Relaxed structures: LaScP

In LaScP, one Sc atom in 10 was replaced by Mg, Y or Lu. All runs used one cell of 30 atoms, in which the atoms and the lattice relaxed.

LaScP (I4/mmm), relaxed in r2SCAN:
{"group": "I4/mmm", "cell": {"a": 4.238, "c": 15.818}, "sites": [["La", "4e", 0, 0, 0.1768], ["P", "4e", 0, 0, 0.3841], ["Sc", "4c", 0, 0.5, 0]]}

LaScP (I4/mmm), relaxed in HSE06:
{"group": "I4/mmm", "cell": {"a": 4.245, "c": 15.702}, "sites": [["La", "4e", 0, 0, 0.1766], ["P", "4e", 0, 0, 0.3837], ["Sc", "4c", 0, 0.5, 0]]}

LaScP (I4/mmm), relaxed in HSE03:
{"group": "I4/mmm", "cell": {"a": 4.245, "c": 15.71}, "sites": [["La", "4e", 0, 0, 0.1762], ["P", "4e", 0, 0, 0.3837], ["Sc", "4c", 0, 0.5, 0]]}

Mg substituting for Sc in LaScP (I4/mmm), 1 in 10, relaxed in r2SCAN:
{"group": "C2/m", "cell": {"a": 13.374, "b": 15.725, "c": 9.464, "beta": 134.66}, "sites": [["La", "4g", 0, 0.3217, 0], ["La", "8j", 0.0987, 0.174, 0.4018], ["La", "8j", 0.1991, 0.3226, 0.7986], ["Mg", "2c", 0, 0, 0.5], ["P", "4g", 0, 0.1156, 0], ["P", "8j", 0.1013, 0.3834, 0.4002], ["P", "8j", 0.2069, 0.1185, 0.81], ["Sc", "2d", 0, 0.5, 0.5], ["Sc", "4i", 0.0966, 0.5, 0.8969], ["Sc", "4i", 0.0997, 0, 0.8964], ["Sc", "4i", 0.2011, 0, 0.2973], ["Sc", "4i", 0.2035, 0.5, 0.3016]]}

Mg substituting for Sc in LaScP (I4/mmm), 1 in 10, relaxed in PBEsol:
{"group": "C2/m", "cell": {"a": 13.161, "b": 15.507, "c": 9.313, "beta": 134.58}, "sites": [["La", "4h", 0, 0.1778, 0.5], ["La", "8j", 0.0986, 0.3263, 0.9015], ["La", "8j", 0.1992, 0.1767, 0.2982], ["Mg", "2b", 0, 0.5, 0], ["P", "4h", 0, 0.3832, 0.5], ["P", "8j", 0.1011, 0.118, 0.8999], ["P", "8j", 0.2071, 0.3805, 0.3105], ["Sc", "2a", 0, 0, 0], ["Sc", "4i", 0.0962, 0, 0.3964], ["Sc", "4i", 0.0988, 0.5, 0.3959], ["Sc", "4i", 0.2015, 0.5, 0.798], ["Sc", "4i", 0.2041, 0, 0.8034]]}

Mg substituting for Sc in LaScP (I4/mmm), 1 in 10, relaxed in HSE06:
{"group": "C2/m", "cell": {"a": 13.364, "b": 15.634, "c": 9.461, "beta": 134.59}, "sites": [["La", "4h", 0, 0.1784, 0.5], ["La", "8j", 0.0988, 0.3265, 0.9017], ["La", "8j", 0.199, 0.1774, 0.2983], ["Mg", "2b", 0, 0.5, 0], ["P", "4h", 0, 0.3844, 0.5], ["P", "8j", 0.1015, 0.1167, 0.9], ["P", "8j", 0.2079, 0.3806, 0.3114], ["Sc", "2a", 0, 0, 0], ["Sc", "4i", 0.0964, 0, 0.3957], ["Sc", "4i", 0.1005, 0.5, 0.3959], ["Sc", "4i", 0.2019, 0.5, 0.798], ["Sc", "4i", 0.2031, 0, 0.7996]]}

Y substituting for Sc in LaScP (I4/mmm), 1 in 10, relaxed in r2SCAN:
{"group": "C2/m", "cell": {"a": 13.424, "b": 15.845, "c": 9.498, "beta": 134.71}, "sites": [["La", "4g", 0, 0.322, 0], ["La", "8j", 0.1013, 0.1767, 0.4004], ["La", "8j", 0.1987, 0.3228, 0.797], ["P", "4g", 0, 0.1159, 0], ["P", "8j", 0.0994, 0.384, 0.3993], ["P", "8j", 0.2059, 0.1182, 0.8097], ["Sc", "2d", 0, 0.5, 0.5], ["Sc", "4i", 0.1006, 0.5, 0.8993], ["Sc", "4i", 0.1042, 0, 0.9091], ["Sc", "4i", 0.1931, 0.5, 0.2903], ["Sc", "4i", 0.1995, 0, 0.3036], ["Y", "2c", 0, 0, 0.5]]}

Y substituting for Sc in LaScP (I4/mmm), 1 in 10, relaxed in PBEsol:
{"group": "C2/m", "cell": {"a": 13.189, "b": 15.617, "c": 9.333, "beta": 134.66}, "sites": [["La", "4h", 0, 0.1775, 0.5], ["La", "8j", 0.1007, 0.3238, 0.9005], ["La", "8j", 0.1989, 0.1763, 0.2971], ["P", "4h", 0, 0.3826, 0.5], ["P", "8j", 0.0997, 0.1175, 0.8992], ["P", "8j", 0.2057, 0.3801, 0.3092], ["Sc", "2a", 0, 0, 0], ["Sc", "4i", 0.1008, 0, 0.3998], ["Sc", "4i", 0.104, 0.5, 0.408], ["Sc", "4i", 0.1943, 0, 0.7915], ["Sc", "4i", 0.1995, 0.5, 0.8033], ["Y", "2b", 0, 0.5, 0]]}

Y substituting for Sc in LaScP (I4/mmm), 1 in 10, relaxed in HSE06:
{"group": "C2/m", "cell": {"a": 13.434, "b": 15.76, "c": 9.506, "beta": 134.73}, "sites": [["La", "4g", 0, 0.3216, 0], ["La", "8j", 0.1015, 0.1762, 0.4006], ["La", "8j", 0.1986, 0.3226, 0.797], ["P", "4g", 0, 0.116, 0], ["P", "8j", 0.099, 0.3836, 0.3993], ["P", "8j", 0.2063, 0.1183, 0.81], ["Sc", "2d", 0, 0.5, 0.5], ["Sc", "4i", 0.1009, 0.5, 0.8996], ["Sc", "4i", 0.1045, 0, 0.9095], ["Sc", "4i", 0.1918, 0.5, 0.2882], ["Sc", "4i", 0.1995, 0, 0.3031], ["Y", "2c", 0, 0, 0.5]]}

Lu substituting for Sc in LaScP (I4/mmm), 1 in 10, relaxed in r2SCAN:
{"group": "C2/m", "cell": {"a": 13.428, "b": 15.83, "c": 9.496, "beta": 134.92}, "sites": [["La", "4g", 0, 0.3225, 0], ["La", "8j", 0.1008, 0.1766, 0.4004], ["La", "8j", 0.1993, 0.323, 0.7983], ["Lu", "2c", 0, 0, 0.5], ["P", "4g", 0, 0.1159, 0], ["P", "8j", 0.0993, 0.3839, 0.3994], ["P", "8j", 0.2027, 0.117, 0.8045], ["Sc", "2d", 0, 0.5, 0.5], ["Sc", "4i", 0.1009, 0.5, 0.9], ["Sc", "4i", 0.1027, 0, 0.9073], ["Sc", "4i", 0.1941, 0.5, 0.293], ["Sc", "4i", 0.1999, 0, 0.3028]]}

Lu substituting for Sc in LaScP (I4/mmm), 1 in 10, relaxed in PBEsol:
{"group": "C2/m", "cell": {"a": 13.196, "b": 15.603, "c": 9.334, "beta": 134.86}, "sites": [["La", "4g", 0, 0.3231, 0], ["La", "8j", 0.1005, 0.1761, 0.4003], ["La", "8j", 0.1994, 0.3236, 0.7983], ["Lu", "2c", 0, 0, 0.5], ["P", "4g", 0, 0.1174, 0], ["P", "8j", 0.0995, 0.3825, 0.3995], ["P", "8j", 0.203, 0.1186, 0.8049], ["Sc", "2d", 0, 0.5, 0.5], ["Sc", "4i", 0.1009, 0.5, 0.9], ["Sc", "4i", 0.1026, 0, 0.9064], ["Sc", "4i", 0.195, 0.5, 0.2938], ["Sc", "4i", 0.1998, 0, 0.3026]]}

Lu substituting for Sc in LaScP (I4/mmm), 1 in 10, relaxed in HSE06:
{"group": "C2/m", "cell": {"a": 13.434, "b": 15.739, "c": 9.503, "beta": 134.85}, "sites": [["La", "4h", 0, 0.1784, 0.5], ["La", "8j", 0.101, 0.324, 0.9007], ["La", "8j", 0.1987, 0.1771, 0.2976], ["Lu", "2b", 0, 0.5, 0], ["P", "4h", 0, 0.3841, 0.5], ["P", "8j", 0.099, 0.1164, 0.8988], ["P", "8j", 0.2038, 0.3824, 0.306], ["Sc", "2a", 0, 0, 0], ["Sc", "4i", 0.1008, 0, 0.4002], ["Sc", "4i", 0.104, 0.5, 0.4099], ["Sc", "4i", 0.1915, 0, 0.7888], ["Sc", "4i", 0.1995, 0.5, 0.8031]]}

Lu substituting for Sc in LaScP (I4/mmm), 1 in 10, relaxed in HSE03:
{"group": "C2/m", "cell": {"a": 13.438, "b": 15.739, "c": 9.505, "beta": 134.84}, "sites": [["La", "4g", 0, 0.3225, 0], ["La", "8j", 0.1009, 0.1759, 0.4005], ["La", "8j", 0.199, 0.3234, 0.7978], ["Lu", "2c", 0, 0, 0.5], ["P", "4g", 0, 0.1161, 0], ["P", "8j", 0.0992, 0.3836, 0.3991], ["P", "8j", 0.2037, 0.1177, 0.8059], ["Sc", "2d", 0, 0.5, 0.5], ["Sc", "4i", 0.1008, 0.5, 0.9], ["Sc", "4i", 0.1034, 0, 0.9086], ["Sc", "4i", 0.1929, 0.5, 0.2909], ["Sc", "4i", 0.1998, 0, 0.3031]]}
